Relaxed point defects in Ba6La2Fe4O15 (Cc)

Each is one defect in a periodic cell, named by the atoms that it adds and removes. Nearby atoms may have rearranged, and its site needn't be the most stable one. Unless it was free, the lattice is the bulk crystal's, which may come from another functional.

One interstitial Mg atom (Ba24Fe16La8MgO60, net moment 38 μB), relaxed in r2SCAN+U with the lattice free:
109
Lattice="-11.9401 -0.0149 -0.048 -5.9367 10.279 -7.2277 23.8548 -20.5465 0.0909" pbc="T T T"
Ba 0.026 0.057 -7.174
Ba -11.57 6.967 -7.171
Ba 5.858 -3.521 -7.067
Fe -8.769 9.423 -7.08
O 10.323 -7.936 -6.236
O -7.477 2.496 -6.197
O 13.226 -7.84 -6.088
La 9.345 -5.463 -6.093
La -6.051 0.407 -6.084
O -4.522 2.398 -6.109
Ba -3.242 4.779 -6.052
La -8.469 5.036 -6.094
O -5.968 5.13 -6.03
La 11.891 -9.888 -5.913
Ba 2.511 -5.462 -5.934
O 15.894 -9.939 -5.662
O -0.301 -4.998 -5.629
O 0.387 -2.007 -5.586
O 18.411 -12.278 -5.523
O -1.819 0.755 -5.504
O 1.604 1.167 -5.489
O 7.432 -8.998 -5.297
Ba -3.248 -1.77 -5.084
Ba 9.153 -12.255 -4.881
O 7.455 -4.321 -4.907
O 5.933 -1.781 -4.949
Fe -8.724 1.816 -4.913
O -10.4 6.038 -4.853
Fe 2.849 -8.596 -4.827
Fe 9.146 -8.491 -4.83
Ba 6.01 -6.673 -4.787
Ba 3.103 -1.866 -4.767
Fe -3.235 1.735 -4.836
Ba -11.757 3.546 -4.828
O -13.307 5.947 -4.816
Fe -5.809 6.629 -4.813
O 11.978 -12.05 -4.74
O 4.546 -4.296 -4.718
Fe -0.005 -3.489 -4.527
Ba 14.793 -12.124 -4.3
O -4.394 0.549 -3.959
O -7.643 0.577 -3.972
O -8.933 3.419 -3.998
O 10.146 -9.759 -3.859
O 9.158 -6.849 -3.95
O 16.434 -14.161 -3.829
O 13.318 -9.567 -3.75
O 3.326 -7.076 -3.753
Fe 6.04 -3.42 -3.812
Fe 11.935 -13.754 -3.737
O -2.779 3.185 -3.706
O 19.482 -14.427 -3.62
O 1.546 -4.029 -3.578
Ba -0.084 -0.096 -3.561
Ba -5.947 3.531 -3.555
Ba 6.022 -10.369 -3.543
Ba 0.094 -6.964 -3.512
O -1.437 -3.051 -3.313
O -4.45 -2.503 -2.701
O 10.346 -12.828 -2.509
Ba -3.33 -4.989 -2.487
O 4.552 -2.509 -2.513
La -5.896 -0.512 -2.496
O 11.839 -15.446 -2.403
La 9.323 -15.254 -2.373
La 11.829 -10.733 -2.398
O 5.948 -5.189 -2.436
La 3.457 -5.016 -2.418
Ba 14.557 -15.188 -2.317
O 13.298 -12.786 -2.263
O -11.536 2 -2.17
O 4.026 -11.124 -1.962
O 6.451 -8.298 -1.971
Mg -2.644 -2.197 -1.973
O 1.761 -1.038 -1.965
O 7.467 -11.509 -1.794
O -1.786 -0.521 -1.55
Ba -8.772 1.74 -1.463
O -5.987 1.72 -1.496
O -0.071 -8.591 -1.256
Ba 2.763 -8.579 -1.299
O 1.454 -6.118 -1.284
Fe -8.673 -1.877 -1.297
Ba -3.143 1.844 -1.332
Fe 11.966 -16.953 -1.203
Fe 9.099 -12.147 -1.21
Ba 9.09 -8.426 -1.2
Fe 6.074 -6.649 -1.183
O 19.285 -16.281 -1.147
Fe 14.628 -12.081 -1.066
O -1.416 -5.981 -1.111
Ba 0.25 -3.633 -1.085
O 16.48 -16.287 -0.991
Ba 6.021 -13.885 -0.976
O 4.394 -6.579 -0.428
O 2.906 -3.478 -0.404
O 10.35 -16.757 -0.294
O 8.902 -13.759 -0.296
O 10.176 -10.899 -0.282
O -4.661 -0.739 -0.315
Fe 17.904 -17.337 -0.211
O 1.538 -10.95 -0.19
Fe 0.016 -6.907 -0.206
O -2.675 -3.053 -0.159
O -7.718 -0.666 -0.227
O 13.416 -16.531 -0.088
O -4.437 -6.1 -0.098
Ba 12.208 -20.496 0.04
O 15.242 -13.521 -0.038
